Relaxed surfaces of SmTiNO2 (Pmc21)

Miller indices refer to the conventional cell with roughly a = 7.8 Å, b = 10.9 Å, c = 5.5 Å. A slab's termination, or an adsorbate's site, needn't be the most stable one. Unless it was free, the lattice is the bulk crystal's, which may come from another functional.

A (010) slab (8 N, 16 O, 8 Sm and 8 Ti atoms), relaxed in r2SCAN:
40
Lattice="5.5684 0 0 0 7.7778 0 0 0 25.8818" pbc="T T F"
O 4.602 1.826 7.951
O 4.602 5.952 7.951
O 2.786 3.889 8.495
Sm 0.121 0 8.895
Ti 3.013 1.94 8.931
Sm 5.312 3.889 8.867
Ti 3.013 5.838 8.931
N 2.567 0 9.066
O 1.117 2.3 9.977
O 1.117 5.478 9.977
N 3.918 2.241 10.513
N 3.918 5.537 10.513
N 5.523 0 11.239
Sm 2.455 3.889 11.52
Sm 2.973 0 11.578
Ti 5.538 1.903 11.551
Ti 5.538 5.875 11.551
O 0.176 3.889 12.08
O 1.722 1.671 12.661
O 1.722 6.107 12.661
O 4.506 1.671 13.221
O 4.506 6.107 13.221
O 2.96 3.889 13.802
Sm 0.188 0 14.304
Ti 2.754 1.903 14.331
Ti 2.754 5.875 14.331
Sm 5.239 3.889 14.361
N 2.739 0 14.643
N 1.134 2.241 15.368
N 1.134 5.537 15.368
O 3.901 2.3 15.905
O 3.901 5.478 15.905
N 5.352 0 16.815
Sm 2.905 0 16.987
Ti 0.229 1.94 16.951
Sm 2.528 3.889 17.015
Ti 0.229 5.838 16.951
O 0.002 3.889 17.387
O 1.818 1.826 17.931
O 1.818 5.952 17.931

A (010) slab with CO added as an adsorbate (1 C, 8 N, 17 O, 8 Sm and 8 Ti atoms), relaxed in r2SCAN with the first 28 atoms held:
42
Lattice="5.5684 0 0 0 7.7778 0 0 0 25.8818" pbc="T T F"
O 4.602 1.826 6.701
O 4.602 5.952 6.701
O 2.786 3.889 7.245
Sm 0.121 0 7.645
Sm 5.312 3.889 7.617
Ti 3.013 1.94 7.681
Ti 3.013 5.838 7.681
N 2.567 0 7.816
O 1.117 2.3 8.727
O 1.117 5.478 8.727
N 3.918 2.241 9.263
N 3.918 5.537 9.263
N 5.523 0 9.989
Sm 2.973 0 10.328
Ti 5.538 1.903 10.301
Sm 2.455 3.889 10.27
Ti 5.538 5.875 10.301
O 0.176 3.889 10.83
O 1.722 1.671 11.411
O 1.722 6.107 11.411
O 4.506 1.671 11.971
O 4.506 6.107 11.971
O 2.96 3.889 12.552
Sm 0.188 0 13.054
Ti 2.754 1.903 13.081
Sm 5.239 3.889 13.111
Ti 2.754 5.875 13.081
N 2.739 0 13.393
N 1.204 2.343 14.203
N 1.215 5.461 14.174
O 3.996 2.228 14.622
O 4.009 5.527 14.615
N 0.215 0.011 15.454
Sm 2.642 0.012 15.807
Ti 0.218 2.13 15.803
Sm 2.808 3.892 15.789
Ti 0.22 5.673 15.816
O 5.223 3.896 16.303
C 5.102 7.559 16.566
O 1.804 5.806 16.748
O 1.761 1.963 16.752
O 4.571 0.803 17.165

A (010) slab with CO added as an adsorbate (1 C, 8 N, 17 O, 8 Sm and 8 Ti atoms), relaxed in r2SCAN with the first 28 atoms held:
42
Lattice="5.5684 0 0 0 7.7778 0 0 0 25.8818" pbc="T T F"
O 4.602 1.826 6.701
O 4.602 5.952 6.701
O 2.786 3.889 7.245
Sm 0.121 0 7.645
Sm 5.312 3.889 7.617
Ti 3.013 1.94 7.681
Ti 3.013 5.838 7.681
N 2.567 0 7.816
O 1.117 2.3 8.727
O 1.117 5.478 8.727
N 3.918 2.241 9.263
N 3.918 5.537 9.263
N 5.523 0 9.989
Sm 2.973 0 10.328
Ti 5.538 1.903 10.301
Sm 2.455 3.889 10.27
Ti 5.538 5.875 10.301
O 0.176 3.889 10.83
O 1.722 1.671 11.411
O 1.722 6.107 11.411
O 4.506 1.671 11.971
O 4.506 6.107 11.971
O 2.96 3.889 12.552
Sm 0.188 0 13.054
Ti 2.754 1.903 13.081
Sm 5.239 3.889 13.111
Ti 2.754 5.875 13.081
N 2.739 0 13.393
N 1.143 2.245 14.131
N 1.136 5.529 14.11
O 3.903 2.298 14.668
O 3.897 5.48 14.655
N 5.36 7.77 15.535
Sm 2.911 0.01 15.73
Ti 0.204 1.92 15.719
Sm 2.508 3.885 15.741
Ti 0.235 5.834 15.694
O 0.02 3.918 16.132
O 1.793 1.823 16.712
O 1.825 5.967 16.675
C 4.752 1.872 18.039
O 4.74 1.953 19.161

A (010) slab with CO added as an adsorbate (1 C, 8 N, 17 O, 8 Sm and 8 Ti atoms), relaxed in r2SCAN with the first 28 atoms held:
42
Lattice="5.5684 0 0 0 7.7778 0 0 0 25.8818" pbc="T T F"
O 4.602 1.826 6.701
O 4.602 5.952 6.701
O 2.786 3.889 7.245
Sm 0.121 0 7.645
Sm 5.312 3.889 7.617
Ti 3.013 1.94 7.681
Ti 3.013 5.838 7.681
N 2.567 0 7.816
O 1.117 2.3 8.727
O 1.117 5.478 8.727
N 3.918 2.241 9.263
N 3.918 5.537 9.263
N 5.523 0 9.989
Sm 2.973 0 10.328
Ti 5.538 1.903 10.301
Sm 2.455 3.889 10.27
Ti 5.538 5.875 10.301
O 0.176 3.889 10.83
O 1.722 1.671 11.411
O 1.722 6.107 11.411
O 4.506 1.671 11.971
O 4.506 6.107 11.971
O 2.96 3.889 12.552
Sm 0.188 0 13.054
Ti 2.754 1.903 13.081
Sm 5.239 3.889 13.111
Ti 2.754 5.875 13.081
N 2.739 0 13.393
N 1.128 2.227 14.113
N 1.128 5.551 14.113
O 3.897 2.306 14.664
O 3.897 5.473 14.664
N 5.341 0 15.562
Sm 2.902 0.001 15.731
Ti 0.226 1.935 15.693
Ti 0.226 5.843 15.693
Sm 2.537 3.889 15.809
O 0.026 3.89 16.145
O 1.803 1.806 16.692
O 1.803 5.974 16.692
C 3.589 3.954 18.384
O 4.013 4.015 19.423

A (010) slab (8 N, 16 O, 8 Sm and 8 Ti atoms), relaxed in r2SCAN with the first 28 atoms held:
40
Lattice="5.5684 0 0 0 7.7778 0 0 0 25.8818" pbc="T T F"
O 4.602 1.826 6.701
O 4.602 5.952 6.701
O 2.786 3.889 7.245
Sm 0.121 0 7.645
Sm 5.312 3.889 7.617
Ti 3.013 1.94 7.681
Ti 3.013 5.838 7.681
N 2.567 0 7.816
O 1.117 2.3 8.727
O 1.117 5.478 8.727
N 3.918 2.241 9.263
N 3.918 5.537 9.263
N 5.523 0 9.989
Sm 2.973 0 10.328
Ti 5.538 1.903 10.301
Sm 2.455 3.889 10.27
Ti 5.538 5.875 10.301
O 0.176 3.889 10.83
O 1.722 1.671 11.411
O 1.722 6.107 11.411
O 4.506 1.671 11.971
O 4.506 6.107 11.971
O 2.96 3.889 12.552
Sm 0.188 0 13.054
Ti 2.754 1.903 13.081
Sm 5.239 3.889 13.111
Ti 2.754 5.875 13.081
N 2.739 0 13.393
N 1.132 2.237 14.121
N 1.132 5.541 14.121
O 3.925 2.251 14.633
O 3.925 5.527 14.633
N 5.421 0 15.61
Sm 2.959 0 15.718
Ti 0.295 1.961 15.722
Ti 0.295 5.817 15.722
Sm 2.9 3.889 15.938
O 5.293 3.889 16.241
O 1.887 1.886 16.687
O 1.887 5.892 16.687

A (010) slab (8 N, 16 O, 8 Sm and 8 Ti atoms), relaxed in HSE06+D4 with the first 28 atoms held:
40
Lattice="5.5684 0 0 0 7.7778 0 0 0 25.8818" pbc="T T F"
O 4.602 1.826 6.701
O 4.602 5.952 6.701
O 2.786 3.889 7.245
Sm 0.121 0 7.645
Sm 5.312 3.889 7.617
Ti 3.013 1.94 7.681
Ti 3.013 5.838 7.681
N 2.567 0 7.816
O 1.117 2.3 8.727
O 1.117 5.478 8.727
N 3.918 2.241 9.263
N 3.918 5.537 9.263
N 5.523 0 9.989
Sm 2.973 0 10.328
Ti 5.538 1.903 10.301
Sm 2.455 3.889 10.27
Ti 5.538 5.875 10.301
O 0.176 3.889 10.83
O 1.722 1.671 11.411
O 1.722 6.107 11.411
O 4.506 1.671 11.971
O 4.506 6.107 11.971
O 2.96 3.889 12.552
Sm 0.188 0 13.054
Ti 2.754 1.903 13.081
Sm 5.239 3.889 13.111
Ti 2.754 5.875 13.081
N 2.739 0 13.393
N 1.133 2.239 14.091
N 1.133 5.538 14.091
O 3.896 2.299 14.64
O 3.896 5.479 14.64
N 5.357 0 15.527
Sm 2.908 0 15.716
Ti 0.232 1.937 15.658
Sm 2.509 3.889 15.718
Ti 0.232 5.841 15.658
O 0.019 3.889 16.072
O 1.804 1.826 16.636
O 1.804 5.951 16.636

A (010) slab with CO added as an adsorbate (1 C, 8 N, 17 O, 8 Sm and 8 Ti atoms), relaxed in HSE06+D4 with the first 28 atoms held:
42
Lattice="5.5684 0 0 0 7.7778 0 0 0 25.8818" pbc="T T F"
O 4.602 1.826 6.701
O 4.602 5.952 6.701
O 2.786 3.889 7.245
Sm 0.121 0 7.645
Sm 5.312 3.889 7.617
Ti 3.013 1.94 7.681
Ti 3.013 5.838 7.681
N 2.567 0 7.816
O 1.117 2.3 8.727
O 1.117 5.478 8.727
N 3.918 2.241 9.263
N 3.918 5.537 9.263
N 5.523 0 9.989
Sm 2.973 0 10.328
Ti 5.538 1.903 10.301
Sm 2.455 3.889 10.27
Ti 5.538 5.875 10.301
O 0.176 3.889 10.83
O 1.722 1.671 11.411
O 1.722 6.107 11.411
O 4.506 1.671 11.971
O 4.506 6.107 11.971
O 2.96 3.889 12.552
Sm 0.188 0 13.054
Ti 2.754 1.903 13.081
Sm 5.239 3.889 13.111
Ti 2.754 5.875 13.081
N 2.739 0 13.393
N 1.199 2.339 14.178
N 1.214 5.458 14.151
O 3.985 2.227 14.599
O 4 5.533 14.592
N 0.228 0.008 15.428
Sm 2.798 3.897 15.739
Sm 2.634 0.012 15.786
Ti 0.224 2.128 15.761
Ti 0.227 5.678 15.773
O 5.238 3.898 16.223
C 5.101 7.555 16.524
O 1.747 1.971 16.71
O 1.791 5.803 16.707
O 4.569 0.793 17.113
